Relaxed point defects in MoS2 (R3m)

Each is one defect in a periodic cell, named by the atoms that it adds and removes. Nearby atoms may have rearranged, and its site needn't be the most stable one. Unless it was free, the lattice is the bulk crystal's, which may come from another functional.

One interstitial S atom (Mo16S33, charge -2), loosely relaxed in r2SCAN+rVV10:
49
Lattice="6.3504 -3.6664 -6.1939 0 7.3328 -6.1939 6.3504 3.6664 6.1939" pbc="T T T"
S 6.379 3.686 -7.784
S 7.994 6.392 -7.773
S 9.571 3.746 -7.72
S 11.106 6.472 -7.241
Mo 6.352 1.831 -6.265
Mo 3.141 7.29 -6.262
Mo 6.383 7.278 -6.271
Mo 1.582 4.588 -6.167
Mo 4.763 4.578 -6.248
Mo 7.933 4.586 -6.175
Mo 11.119 4.498 -6.011
Mo 0.168 7.369 -6.025
Mo 9.333 7.385 -6.037
S 4.761 0.943 -4.697
S 7.939 0.914 -4.711
S 3.202 3.644 -4.675
S 6.321 3.643 -4.678
S 4.762 6.417 -4.704
S 6.379 -1.729 -4.598
S 9.456 3.59 -4.583
S 1.709 6.378 -4.532
S 7.809 6.372 -4.539
S 11.099 6.452 -4.512
S 3.143 1.804 -1.662
S 6.376 1.808 -1.665
S 1.575 4.589 -1.655
S 4.762 4.626 -1.666
S 7.947 4.593 -1.656
S 4.757 -0.932 -1.619
S 9.563 1.778 -1.562
S 11.111 4.555 -1.605
S 9.487 7.357 -1.586
S 7.872 10.066 -1.56
S 12.664 1.773 -1.547
S 6.302 7.413 -1.525
Mo 1.56 2.75 -0.089
Mo 4.756 2.75 -0.145
Mo 7.979 2.754 -0.094
Mo 3.154 5.522 -0.088
Mo 6.373 5.524 -0.086
Mo 9.523 5.497 -0.07
Mo 11.109 2.754 -0.011
S 3.141 1.821 1.387
S 6.39 1.813 1.368
S 4.761 4.617 1.375
S 7.938 4.581 1.482
S 9.494 1.941 1.599
S 6.418 7.252 1.621
S 4.815 2.72 3.276

One interstitial S atom (Mo16S33, charge -1, atomic moments summing to 0.8 μB), loosely relaxed in r2SCAN+rVV10:
49
Lattice="6.3504 -3.6664 -6.1939 0 7.3328 -6.1939 6.3504 3.6664 6.1939" pbc="T T T"
Mo 6.47 3.705 -12.205
S 6.379 3.688 -7.781
S 9.574 3.744 -7.713
S 8.009 6.406 -7.742
S 11.109 6.443 -7.26
Mo 6.346 1.833 -6.263
Mo 4.762 4.582 -6.251
Mo 1.582 4.586 -6.166
Mo 7.936 4.585 -6.174
Mo 11.116 4.498 -6.003
Mo 9.389 7.382 -6.023
S 4.761 0.945 -4.691
S 7.938 0.914 -4.718
S 3.203 3.645 -4.676
S 6.32 3.646 -4.68
S 4.763 6.421 -4.709
S 6.383 -1.727 -4.592
S 9.453 3.582 -4.581
S 1.707 6.392 -4.558
S 7.813 6.389 -4.567
S 11.101 6.436 -4.486
S 3.14 1.807 -1.669
S 6.378 1.81 -1.674
S 4.76 4.627 -1.671
S 7.95 4.599 -1.652
S 4.756 -0.938 -1.637
S 1.572 4.594 -1.649
S 11.111 4.551 -1.599
S 9.486 7.358 -1.584
S 9.565 1.765 -1.547
S 12.662 1.76 -1.535
S 6.299 7.412 -1.517
S 7.86 10.079 -1.531
Mo 4.759 2.751 -0.153
Mo 3.165 -0.032 -0.078
Mo 6.358 -0.041 -0.089
Mo 1.562 2.754 -0.092
Mo 7.971 2.757 -0.101
Mo 3.156 5.517 -0.089
Mo 6.369 5.518 -0.087
Mo 9.527 5.5 -0.069
Mo 11.11 2.75 0.001
S 3.144 1.823 1.377
S 6.388 1.816 1.358
S 4.76 4.612 1.376
S 7.937 4.579 1.474
S 9.488 1.941 1.6
S 6.418 7.245 1.619
S 4.82 2.707 3.262

One interstitial Mo atom (Mo17S32, charge +4, atomic moments summing to 1.8 μB), relaxed in r2SCAN+rVV10:
49
Lattice="6.3504 -3.6664 -6.1939 0 7.3328 -6.1939 6.3504 3.6664 6.1939" pbc="T T T"
Mo 6.342 3.656 -12.359
Mo 7.941 4.59 -9.168
S 6.343 -1.828 -7.698
S 6.292 3.627 -7.722
S 1.588 6.405 -7.699
Mo 7.94 -0.91 -6.162
Mo 6.357 1.798 -6.179
Mo 4.738 4.597 -6.181
Mo 7.94 4.581 -6.21
Mo 3.187 7.323 -6.166
Mo 4.742 -0.907 -6.145
Mo 3.176 1.831 -6.147
Mo 1.589 4.557 -6.143
S 6.353 3.667 -4.651
S 7.939 6.414 -4.653
S 6.334 -1.827 -4.591
S 4.761 0.928 -4.598
S 7.939 0.929 -4.601
S 3.19 3.657 -4.599
S 9.525 3.667 -4.649
S 1.589 6.391 -4.59
S 4.78 6.407 -4.608
S 11.098 6.408 -4.607
S 4.732 -0.9 -1.545
S 7.939 -0.84 -1.533
S 3.184 1.839 -1.505
S 6.343 1.87 -1.524
S 9.534 1.87 -1.523
S 1.589 4.543 -1.539
S 4.788 4.562 -1.52
S 7.938 4.585 -1.513
S 11.09 4.561 -1.52
S 3.236 7.293 -1.526
S 6.384 7.322 -1.521
S 9.493 7.323 -1.521
Mo 6.324 0.012 0.009
Mo 9.555 0.012 0.009
Mo 4.787 2.76 0.048
Mo 7.94 2.751 0.044
Mo 3.172 5.465 0.016
Mo 6.353 5.498 0.047
Mo 4.791 8.264 0.015
S 3.195 1.839 1.602
S 6.366 1.823 1.593
S 9.512 1.823 1.593
S 4.767 4.595 1.596
S 7.939 4.579 1.606
S 6.339 7.323 1.595
S 4.794 2.766 4.65

One interstitial Mo atom (Mo17S32, charge +2), relaxed in r2SCAN+rVV10:
49
Lattice="6.3504 -3.6664 -6.1939 0 7.3328 -6.1939 6.3504 3.6664 6.1939" pbc="T T T"
Mo 7.942 4.584 -9.153
S 6.348 3.661 -7.715
S 9.532 3.66 -7.712
S 7.939 6.425 -7.716
Mo 3.177 1.832 -6.183
Mo 6.356 1.809 -6.198
Mo 4.747 4.593 -6.198
Mo 7.941 4.582 -6.145
S 6.376 -1.846 -4.678
S 1.59 6.44 -4.68
S 4.75 6.426 -4.65
S 4.758 0.912 -4.633
S 7.939 0.895 -4.646
S 3.177 3.66 -4.631
S 6.332 3.654 -4.635
S 9.547 3.654 -4.633
S 7.939 6.442 -4.638
S 11.128 6.426 -4.648
S 4.775 -0.925 -1.59
S 3.197 1.847 -1.589
S 9.528 1.85 -1.559
S 6.351 1.85 -1.559
S 1.589 4.594 -1.585
S 4.778 4.579 -1.553
S 11.101 4.579 -1.553
S 6.365 7.324 -1.553
S 9.512 7.324 -1.554
S 7.939 10.055 -1.582
S 7.939 4.586 -1.547
Mo 3.194 -0.01 -0.065
Mo 1.59 2.765 -0.063
Mo 6.331 0.01 -0.011
Mo 9.548 0.009 -0.01
Mo 7.941 2.747 0.005
Mo 4.78 2.757 -0.002
Mo 11.101 2.757 -0.001
Mo 3.174 5.475 -0.003
Mo 6.354 5.498 0.011
Mo 7.94 8.229 0.005
Mo 4.783 8.259 -0.002
S 3.155 1.821 1.514
S 6.354 1.837 1.556
S 9.526 1.838 1.557
S 4.772 4.579 1.561
S 7.94 4.576 1.567
S 6.353 7.327 1.563
S 4.753 2.741 4.607
S 6.331 5.512 4.606
Mo 6.336 3.656 6.13

One interstitial Mo atom (Mo17S32, charge +3, atomic moments summing to 2.7 μB), relaxed in r2SCAN+rVV10:
49
Lattice="6.3504 -3.6664 -6.1939 0 7.3328 -6.1939 6.3504 3.6664 6.1939" pbc="T T T"
Mo 7.94 4.579 -9.224
S 6.29 3.629 -7.74
Mo 3.179 1.834 -6.178
Mo 6.363 1.801 -6.193
Mo 4.745 4.604 -6.194
Mo 7.94 4.583 -6.191
S 6.351 -1.833 -4.675
S 6.353 3.667 -4.654
S 9.526 3.667 -4.653
S 1.59 6.413 -4.677
S 7.94 6.417 -4.657
S 4.762 0.92 -4.629
S 7.94 0.907 -4.635
S 3.184 3.661 -4.628
S 4.76 6.421 -4.641
S 11.12 6.422 -4.64
S 4.758 -0.914 -1.584
S 7.94 -0.847 -1.554
S 3.194 1.845 -1.572
S 12.684 1.845 -1.571
S 6.35 1.854 -1.555
S 9.529 1.854 -1.555
S 1.589 4.574 -1.579
S 4.78 4.575 -1.55
S 11.099 4.575 -1.55
S 6.369 7.324 -1.551
S 9.509 7.324 -1.551
S 7.939 10.058 -1.57
S 7.939 4.587 -1.542
S 3.239 7.295 -1.546
Mo 3.19 -0.008 -0.046
Mo 6.324 0.005 -0.008
Mo 9.556 0.005 -0.007
Mo 7.94 2.747 0.009
Mo 1.59 2.76 -0.041
Mo 4.789 2.76 0.003
Mo 11.091 2.76 0.003
Mo 3.168 5.468 0.001
Mo 6.351 5.5 0.016
Mo 7.94 8.219 0.008
Mo 4.785 8.271 0
S 3.178 1.832 1.518
S 6.36 1.829 1.56
S 9.519 1.829 1.56
S 4.767 4.586 1.565
S 7.94 4.579 1.571
S 6.346 7.328 1.566
S 4.771 2.752 4.611
Mo 6.341 3.659 6.149

One interstitial Mo atom (Mo17S32, charge +1, atomic moments summing to 0.9 μB), relaxed in r2SCAN+rVV10:
49
Lattice="6.3504 -3.6664 -6.1939 0 7.3328 -6.1939 6.3504 3.6664 6.1939" pbc="T T T"
Mo 7.94 4.566 -9.16
S 6.329 3.65 -7.727
Mo 3.178 1.833 -6.174
Mo 6.364 1.81 -6.182
Mo 9.517 1.81 -6.181
Mo 4.748 4.6 -6.186
Mo 7.941 4.581 -6.156
S 6.399 -1.859 -4.701
S 1.591 6.472 -4.705
S 4.76 0.909 -4.624
S 7.94 0.882 -4.637
S 3.174 3.666 -4.623
S 6.344 3.664 -4.631
S 9.535 3.664 -4.63
S 4.736 6.434 -4.647
S 7.939 6.425 -4.637
S 11.143 6.434 -4.646
S 4.792 -0.935 -1.594
S 3.203 1.853 -1.604
S 1.589 4.616 -1.587
S 7.939 10.049 -1.598
S 7.939 -0.891 -1.542
S 6.352 1.843 -1.549
S 9.526 1.842 -1.549
S 4.773 4.585 -1.541
S 7.939 4.585 -1.535
S 11.105 4.584 -1.541
S 3.2 7.315 -1.533
S 6.361 7.324 -1.545
S 9.517 7.324 -1.545
Mo 3.198 -0.01 -0.09
Mo 1.59 2.771 -0.084
Mo 6.328 0.001 0
Mo 9.552 0.001 0.001
Mo 7.94 2.744 0.012
Mo 4.778 2.756 0.003
Mo 11.103 2.756 0.004
Mo 6.353 5.499 0.02
Mo 7.941 8.232 0.008
Mo 4.781 8.266 0.009
S 3.132 1.807 1.492
S 6.35 1.835 1.562
S 9.53 1.835 1.562
S 4.769 4.576 1.569
S 7.94 4.575 1.575
S 6.355 7.333 1.571
S 4.737 2.732 4.601
S 6.325 5.519 4.591
Mo 6.333 3.656 6.104

S in place of one Mo atom (Mo15S33, charge +2), loosely relaxed in r2SCAN+rVV10:
48
Lattice="6.3504 -3.6664 -6.1939 0 7.3328 -6.1939 6.3504 3.6664 6.1939" pbc="T T T"
S 6.372 -1.709 -7.786
S 7.922 0.953 -7.755
S 3.237 3.621 -7.753
S 9.473 3.633 -7.788
S 6.345 3.666 -7.749
S 1.647 6.326 -7.664
S 4.77 6.407 -7.735
Mo 7.939 -0.84 -6.173
Mo 3.169 1.824 -6.176
Mo 6.337 1.836 -6.188
Mo 1.673 4.542 -6.229
Mo 11.049 4.531 -6.231
Mo 4.789 4.577 -6.178
Mo 7.938 4.586 -6.205
Mo 6.367 7.335 -6.185
Mo 3.242 7.244 -6.082
S 6.356 -1.759 -4.664
S 11.131 6.326 -4.7
S 4.752 0.92 -4.622
S 7.929 0.969 -4.617
S 3.203 3.649 -4.611
S 9.494 3.649 -4.642
S 6.369 3.67 -4.631
S 1.728 6.372 -4.609
S 4.862 6.388 -4.589
S 7.964 6.423 -4.642
S 7.921 -0.903 -1.573
S 9.479 1.86 -1.586
S 7.923 4.589 -1.55
S 11.092 4.613 -1.561
S 6.363 7.342 -1.563
S 4.703 10.01 -1.617
S 3.135 1.782 -1.483
S 6.321 1.837 -1.542
S 4.753 4.554 -1.55
S 12.074 0.384 -0.119
Mo 9.5 0.012 -0.032
Mo 4.743 2.737 0.028
Mo 7.916 2.759 0.004
Mo 11.069 2.795 -0.014
Mo 3.169 5.495 -0.007
Mo 6.338 5.504 -0.006
S 6.356 7.364 1.51
S 3.144 1.829 1.592
S 6.35 1.834 1.57
S 9.502 1.837 1.559
S 4.758 4.589 1.561
S 7.912 4.584 1.565

S in place of one Mo atom (Mo15S33, charge -4), relaxed in r2SCAN+rVV10:
48
Lattice="6.3504 -3.6664 -6.1939 0 7.3328 -6.1939 6.3504 3.6664 6.1939" pbc="T T T"
S 4.783 0.922 -7.773
S 6.342 3.643 -7.767
S 7.846 6.334 -7.833
S 1.657 6.386 -7.754
S 4.758 6.371 -7.747
Mo 4.855 -0.885 -6.207
Mo 3.199 1.809 -6.203
Mo 6.363 1.83 -6.205
Mo 9.524 1.866 -6.204
Mo 4.768 4.544 -6.198
Mo 1.599 4.573 -6.195
Mo 7.903 4.574 -6.196
Mo 11.097 4.577 -6.195
Mo 6.358 7.225 -6.192
Mo 9.256 7.23 -6.192
Mo 3.213 7.292 -6.189
S 11.046 6.478 -4.69
S 6.478 -1.693 -4.578
S 4.783 0.917 -4.639
S 7.969 0.98 -4.616
S 3.18 3.633 -4.646
S 6.342 3.636 -4.635
S 9.522 3.681 -4.635
S 1.661 6.382 -4.624
S 4.76 6.365 -4.636
S 7.842 6.33 -4.55
S 0.139 1.947 -1.617
S 1.618 4.638 -1.591
S 7.949 4.556 -1.556
S 9.527 7.307 -1.556
S 3.173 7.354 -1.569
S 6.357 7.362 -1.55
S 11.051 -0.85 -1.496
S 3.222 1.807 -1.538
S 6.385 1.783 -1.538
S 9.581 1.789 -1.528
S 4.783 4.579 -1.543
S 12.24 0.483 -0.02
Mo 4.809 2.722 0.001
Mo 7.982 2.722 0.002
Mo 1.706 2.851 0.001
Mo 6.37 5.508 -0.005
S 3.221 1.81 1.545
S 6.386 1.786 1.546
S 9.591 1.79 1.519
S 4.783 4.584 1.535
S 6.359 7.359 1.546
S 7.952 4.562 1.552

S in place of one Mo atom (Mo15S33, charge +1, atomic moments summing to 0.9 μB), loosely relaxed in r2SCAN+rVV10:
48
Lattice="6.3504 -3.6664 -6.1939 0 7.3328 -6.1939 6.3504 3.6664 6.1939" pbc="T T T"
S 6.374 -1.728 -7.777
S 7.931 0.954 -7.765
S 9.482 3.64 -7.779
S 6.346 3.668 -7.752
S 3.22 3.636 -7.747
S 1.64 6.356 -7.676
S 4.78 6.406 -7.734
Mo 7.946 -0.849 -6.189
Mo 3.177 1.822 -6.184
Mo 6.345 1.838 -6.195
Mo 11.059 4.529 -6.218
Mo 1.664 4.568 -6.196
Mo 4.788 4.574 -6.18
Mo 7.933 4.585 -6.203
Mo 6.366 7.331 -6.187
Mo 3.214 7.263 -6.133
S 6.371 -1.762 -4.665
S 11.098 6.334 -4.679
S 4.762 0.921 -4.629
S 7.935 0.961 -4.625
S 3.21 3.638 -4.616
S 9.492 3.647 -4.638
S 6.364 3.665 -4.632
S 1.714 6.356 -4.596
S 4.828 6.398 -4.608
S 7.946 6.418 -4.635
S 7.918 -0.91 -1.571
S 9.487 1.851 -1.576
S 4.76 4.568 -1.554
S 7.926 4.588 -1.552
S 11.101 4.608 -1.564
S 4.704 10.008 -1.596
S 3.149 1.795 -1.511
S 6.328 1.836 -1.546
S 6.369 7.348 -1.546
S 12.065 0.366 -0.083
Mo 9.486 -0.002 -0.019
Mo 4.747 2.743 0.014
Mo 7.919 2.759 0.003
Mo 11.085 2.793 -0.012
Mo 3.169 5.498 -0.009
Mo 6.346 5.503 -0.001
S 6.355 7.357 1.527
S 3.152 1.824 1.567
S 6.344 1.836 1.564
S 9.504 1.838 1.561
S 4.758 4.587 1.558
S 7.922 4.584 1.563

Mo in place of one S atom (Mo17S31, charge -2, atomic moments summing to 1.9 μB), loosely relaxed in r2SCAN+rVV10:
48
Lattice="6.3504 -3.6664 -6.1939 0 7.3328 -6.1939 6.3504 3.6664 6.1939" pbc="T T T"
Mo 6.322 3.63 -8.311
S 6.351 -1.814 -7.737
S 4.783 0.986 -7.745
S 7.909 0.98 -7.749
S 3.243 3.662 -7.729
S 9.476 3.664 -7.748
S 4.807 6.346 -7.732
S 1.607 6.403 -7.743
S 7.902 6.366 -7.75
Mo 3.171 1.837 -6.174
Mo 6.346 1.835 -6.163
Mo 1.609 4.58 -6.171
Mo 7.93 4.577 -6.172
Mo 11.103 4.582 -6.178
Mo 3.187 7.324 -6.176
Mo 6.353 7.333 -6.187
Mo 9.524 7.331 -6.188
Mo 4.761 4.576 -6.139
S 6.356 -1.837 -4.644
S 4.747 0.913 -4.616
S 7.961 0.92 -4.625
S 3.163 3.652 -4.591
S 6.36 3.661 -4.637
S 9.528 3.654 -4.622
S 1.569 6.433 -4.614
S 4.775 6.437 -4.606
S 7.937 6.427 -4.627
S 11.131 6.43 -4.623
S 3.178 1.818 -1.571
S 9.526 1.828 -1.574
S 4.76 4.585 -1.563
S 7.95 4.589 -1.554
S 4.753 10.074 -1.554
S 6.35 1.827 -1.55
S 6.36 7.337 -1.538
Mo 4.749 2.748 -0.006
Mo 7.954 2.746 -0.005
Mo 1.615 2.756 0.004
Mo 11.091 2.754 0.003
Mo 3.178 5.502 -0.001
Mo 6.353 5.487 -0.004
S 6.351 1.844 1.545
S 3.18 1.838 1.566
S 9.522 1.834 1.564
S 4.763 4.58 1.556
S 7.932 4.573 1.561
S 6.349 7.321 1.554
Mo 6.351 3.666 6.176

Mo in place of one S atom (Mo17S31, charge +1, atomic moments summing to 0.9 μB), relaxed in r2SCAN+rVV10:
48
Lattice="6.3504 -3.6664 -6.1939 0 7.3328 -6.1939 6.3504 3.6664 6.1939" pbc="T T T"
Mo 6.35 4.42 -8.314
S 4.784 0.959 -7.771
S 7.917 0.959 -7.771
S 4.857 6.33 -7.829
S 7.845 6.331 -7.827
S 3.23 3.651 -7.73
S 9.471 3.651 -7.729
Mo 3.189 1.816 -6.2
Mo 6.351 1.913 -6.235
Mo 1.597 4.569 -6.188
Mo 11.106 4.569 -6.187
Mo 3.173 7.303 -6.221
Mo 6.351 7.318 -6.191
Mo 9.529 7.303 -6.221
Mo 4.766 4.597 -6.135
Mo 7.935 4.596 -6.134
S 4.795 0.933 -4.67
S 7.907 0.933 -4.671
S 6.351 -1.889 -4.631
S 3.164 3.629 -4.61
S 9.537 3.629 -4.61
S 6.35 3.679 -4.626
S 1.587 6.417 -4.65
S 4.755 6.438 -4.627
S 7.947 6.438 -4.626
S 11.115 6.417 -4.649
S 3.164 1.821 -1.57
S 6.351 1.818 -1.565
S 9.536 1.822 -1.57
S 4.759 4.574 -1.56
S 7.941 4.574 -1.56
S 4.76 10.048 -1.573
S 7.94 10.048 -1.573
S 6.35 7.321 -1.549
Mo 1.582 2.748 -0.015
Mo 4.763 2.73 -0.019
Mo 7.94 2.73 -0.018
Mo 11.12 2.748 -0.014
Mo 3.163 5.482 -0.006
Mo 6.351 5.482 -0.002
Mo 6.351 10.975 -0.037
S 3.167 1.813 1.524
S 6.351 1.828 1.539
S 9.535 1.813 1.525
S 4.757 4.558 1.545
S 7.945 4.558 1.545
S 6.351 7.313 1.551
S 6.35 5.495 4.63

Mo in place of one S atom (Mo17S31, charge -1, atomic moments summing to 2.6 μB), loosely relaxed in r2SCAN+rVV10:
48
Lattice="6.3504 -3.6664 -6.1939 0 7.3328 -6.1939 6.3504 3.6664 6.1939" pbc="T T T"
Mo 6.345 3.682 -8.307
S 4.794 0.993 -7.74
S 7.907 0.99 -7.74
S 3.227 3.663 -7.721
S 9.476 3.664 -7.723
S 4.808 6.342 -7.739
S 7.897 6.346 -7.74
S 1.601 6.402 -7.744
Mo 4.76 -0.91 -6.198
Mo 3.173 1.831 -6.18
Mo 1.59 4.577 -6.173
Mo 11.115 4.577 -6.174
Mo 3.184 7.329 -6.192
Mo 6.353 7.328 -6.189
Mo 9.521 7.33 -6.192
Mo 6.352 1.845 -6.148
Mo 4.767 4.577 -6.137
Mo 7.934 4.576 -6.141
S 6.352 -1.843 -4.649
S 4.747 0.91 -4.621
S 7.958 0.91 -4.622
S 3.162 3.647 -4.606
S 9.54 3.648 -4.611
S 6.352 3.665 -4.615
S 1.569 6.436 -4.633
S 4.77 6.437 -4.617
S 7.935 6.436 -4.62
S 11.133 6.435 -4.635
S 3.177 1.829 -1.562
S 6.351 1.82 -1.56
S 9.526 1.831 -1.561
S 0 1.851 -1.562
S 4.761 4.587 -1.554
S 7.942 4.587 -1.552
S 4.752 10.069 -1.551
S 6.352 7.333 -1.54
Mo 4.768 2.745 -0.011
Mo 7.937 2.745 -0.01
Mo 1.594 2.757 -0.005
Mo 3.181 5.497 0.011
Mo 6.352 5.491 0.002
S 3.178 1.835 1.542
S 6.351 1.836 1.548
S 9.525 1.835 1.543
S 4.769 4.568 1.555
S 7.932 4.568 1.557
S 6.351 7.32 1.564
Mo 6.352 3.669 6.167

Mo in place of one S atom (Mo17S31, charge +3, atomic moments summing to 2.7 μB), loosely relaxed in r2SCAN+rVV10:
48
Lattice="6.3504 -3.6664 -6.1939 0 7.3328 -6.1939 6.3504 3.6664 6.1939" pbc="T T T"
Mo 6.342 3.757 -9.165
S 4.796 6.361 -7.756
S 7.905 6.362 -7.761
S 4.782 0.98 -7.746
S 7.922 0.975 -7.744
S 3.207 3.672 -7.729
S 9.497 3.67 -7.732
S 1.58 6.415 -7.718
S 11.122 6.414 -7.723
Mo 3.197 1.853 -6.18
Mo 6.353 1.865 -6.175
Mo 9.508 1.852 -6.181
Mo 1.574 4.578 -6.156
Mo 4.803 4.563 -6.17
Mo 7.899 4.561 -6.176
Mo 11.128 4.578 -6.16
Mo 6.352 7.3 -6.202
S 6.349 -1.791 -4.622
S 4.781 0.925 -4.638
S 7.923 0.927 -4.636
S 3.206 3.678 -4.619
S 6.354 3.663 -4.629
S 9.497 3.68 -4.624
S 1.578 6.434 -4.584
S 4.768 6.396 -4.641
S 7.938 6.395 -4.646
S 11.101 6.426 -4.579
S 3.18 1.834 -1.564
S 6.349 1.824 -1.556
S 9.521 1.838 -1.569
S 0.002 1.832 -1.543
S 4.757 4.598 -1.546
S 7.944 4.601 -1.547
S 6.353 7.34 -1.536
Mo 3.18 0.014 0.006
Mo 9.523 0.015 -0.001
Mo 1.61 2.751 -0.003
Mo 4.767 2.752 -0.004
Mo 7.936 2.753 -0.007
Mo 11.094 2.751 -0.007
Mo 6.351 5.498 0.014
S 6.352 1.822 1.538
S 3.197 1.847 1.558
S 9.506 1.847 1.552
S 4.756 4.581 1.559
S 7.946 4.58 1.558
S 6.35 7.304 1.587
Mo 6.349 3.676 6.185

One S vacancy (Mo32S63, charge -3, atomic moments summing to 0.8 μB), relaxed in r2SCAN+rVV10:
95
Lattice="-12.7009 0 0 -6.3504 -10.9993 0 -6.3504 -3.6664 12.3877" pbc="T T T"
S -15.873 -9.166 1.544
S -12.696 -9.167 1.544
S -9.517 -9.166 1.544
S -6.344 -9.163 1.541
S -14.283 -6.414 1.541
S -11.102 -6.413 1.541
S -7.928 -6.412 1.532
S -4.755 -6.412 1.532
S -12.695 -3.662 1.543
S -9.517 -3.664 1.535
S -6.345 -3.665 1.532
S -3.173 -3.665 1.535
S -11.104 -0.916 1.539
S -7.927 -0.917 1.532
S -4.756 -0.918 1.532
S -1.58 -0.916 1.539
S -19.047 -10.993 4.582
S -15.861 -10.999 4.614
S -12.699 -10.993 4.648
S -9.536 -10.999 4.612
S -17.456 -8.232 4.615
S -7.941 -8.231 4.613
S -15.871 -5.497 4.648
S -9.523 -5.497 4.649
S -6.347 -5.492 4.642
S -14.295 -2.756 4.61
S -11.099 -2.759 4.611
S -7.931 -2.749 4.64
S -4.762 -2.747 4.641
S -14.287 -8.246 4.657
S -11.11 -8.245 4.657
S -12.698 -5.497 4.656
Mo -17.478 -10.087 6.115
Mo -7.92 -10.087 6.112
Mo -12.697 -1.812 6.111
Mo -22.215 -12.824 6.179
Mo -15.881 -12.827 6.18
Mo -12.699 -12.83 6.197
Mo -14.295 -10.085 6.196
Mo -11.103 -10.085 6.195
Mo -15.884 -7.331 6.197
Mo -12.7 -7.329 6.21
Mo -9.514 -7.331 6.199
Mo -6.349 -7.337 6.182
Mo -17.461 -4.578 6.198
Mo -14.287 -4.568 6.195
Mo -11.109 -4.569 6.196
Mo -7.934 -4.577 6.197
S -15.95 -10.998 7.728
S -9.445 -10.997 7.727
S -17.501 -8.311 7.73
S -7.895 -8.315 7.729
S -6.347 -5.506 7.744
S -14.246 -2.677 7.727
S -11.149 -2.676 7.727
S -7.945 -2.74 7.744
S -4.751 -2.74 7.744
S -12.699 -11 7.754
S -14.299 -8.254 7.753
S -11.1 -8.254 7.753
S -15.876 -5.492 7.756
S -12.699 -5.481 7.752
S -9.519 -5.492 7.756
S -22.217 -12.829 10.821
S -19.045 -12.819 10.823
S -15.873 -12.829 10.822
S -12.694 -12.832 10.823
S -20.622 -10.087 10.825
S -17.463 -10.086 10.825
S -14.283 -10.085 10.819
S -11.101 -10.085 10.819
S -19.045 -7.334 10.823
S -15.875 -7.332 10.817
S -12.695 -7.331 10.812
S -9.515 -7.332 10.818
S -17.456 -4.581 10.825
S -14.28 -4.577 10.82
S -11.102 -4.578 10.82
S -7.928 -4.581 10.826
Mo -25.39 -14.661 12.377
Mo -22.217 -14.659 12.374
Mo -19.039 -14.658 12.369
Mo -15.865 -14.66 12.374
Mo -23.807 -11.916 12.373
Mo -20.635 -11.917 12.38
Mo -17.457 -11.916 12.38
Mo -14.284 -11.918 12.373
Mo -22.214 -9.163 12.369
Mo -19.041 -9.161 12.38
Mo -15.867 -9.162 12.369
Mo -12.69 -9.161 12.366
Mo -20.632 -6.416 12.374
Mo -17.459 -6.416 12.373
Mo -14.283 -6.416 12.366
Mo -11.109 -6.417 12.367

One Mo vacancy (Mo31S64, charge -5, atomic moments summing to 0.9 μB), relaxed in r2SCAN+rVV10:
95
Lattice="-12.7009 0 0 -6.3504 -10.9993 0 -6.3504 -3.6664 12.3877" pbc="T T T"
Mo -14.303 -8.249 0.008
Mo -11.102 -8.248 0.008
Mo -7.908 -8.19 0.008
Mo -4.797 -8.191 0.01
Mo -12.701 -5.479 0.009
Mo -9.511 -5.48 0.006
Mo -6.35 -5.464 0.005
Mo -3.188 -5.484 0.006
Mo -7.916 -2.753 0.006
Mo -4.785 -2.753 0.006
Mo -11.06 -2.74 0.01
Mo -1.636 -2.737 0.011
Mo -9.504 -0.044 0.01
Mo -6.352 -0.003 0.006
Mo -3.197 -0.039 0.009
S -15.918 -9.182 1.545
S -9.487 -9.179 1.544
S -6.353 -9.099 1.532
S -12.701 -3.618 1.547
S -11.067 -0.938 1.538
S -1.63 -0.932 1.539
S -12.702 -9.161 1.555
S -14.293 -6.407 1.556
S -11.11 -6.407 1.556
S -7.935 -6.378 1.566
S -4.765 -6.377 1.566
S -9.5 -3.668 1.566
S -6.349 -3.657 1.576
S -3.196 -3.668 1.562
S -7.916 -0.923 1.565
S -4.784 -0.92 1.562
S -19.052 -10.991 4.622
S -15.877 -10.996 4.628
S -12.701 -10.993 4.637
S -9.526 -10.996 4.629
S -17.463 -8.238 4.634
S -14.291 -8.243 4.637
S -11.109 -8.243 4.638
S -7.934 -8.239 4.631
S -15.879 -5.49 4.634
S -12.701 -5.489 4.638
S -9.525 -5.491 4.637
S -6.352 -5.49 4.642
S -14.291 -2.741 4.631
S -11.109 -2.742 4.632
S -7.937 -2.743 4.644
S -4.763 -2.743 4.643
Mo -19.049 -12.822 6.182
Mo -15.876 -12.822 6.19
Mo -12.699 -12.819 6.197
Mo -9.523 -12.823 6.19
Mo -17.464 -10.078 6.182
Mo -14.291 -10.079 6.189
Mo -11.112 -10.078 6.19
Mo -7.94 -10.075 6.183
Mo -15.873 -7.316 6.193
Mo -12.7 -7.325 6.19
Mo -9.522 -7.319 6.191
Mo -6.35 -7.325 6.19
Mo -14.295 -4.576 6.191
Mo -11.11 -4.576 6.193
Mo -7.944 -4.576 6.198
Mo -4.761 -4.577 6.196
S -19.052 -10.991 7.737
S -15.879 -10.991 7.746
S -9.525 -10.991 7.745
S -17.462 -8.243 7.742
S -14.288 -8.244 7.744
S -11.113 -8.242 7.742
S -7.938 -8.243 7.743
S -12.702 -5.492 7.745
S -14.286 -2.741 7.743
S -11.115 -2.741 7.745
S -12.702 -10.991 7.753
S -15.879 -5.489 7.756
S -9.526 -5.491 7.757
S -6.352 -5.491 7.755
S -7.938 -2.741 7.752
S -4.763 -2.742 7.752
S -19.052 -12.826 10.847
S -20.641 -10.074 10.848
S -17.461 -10.073 10.847
S -14.286 -10.046 10.836
S -11.114 -10.048 10.837
S -15.853 -7.332 10.836
S -12.699 -7.322 10.825
S -9.543 -7.332 10.841
S -14.269 -4.588 10.837
S -11.13 -4.585 10.84
S -22.268 -12.848 10.862
S -15.838 -12.847 10.86
S -12.703 -12.766 10.875
S -19.051 -7.283 10.861
S -17.421 -4.602 10.878
S -7.972 -4.595 10.882
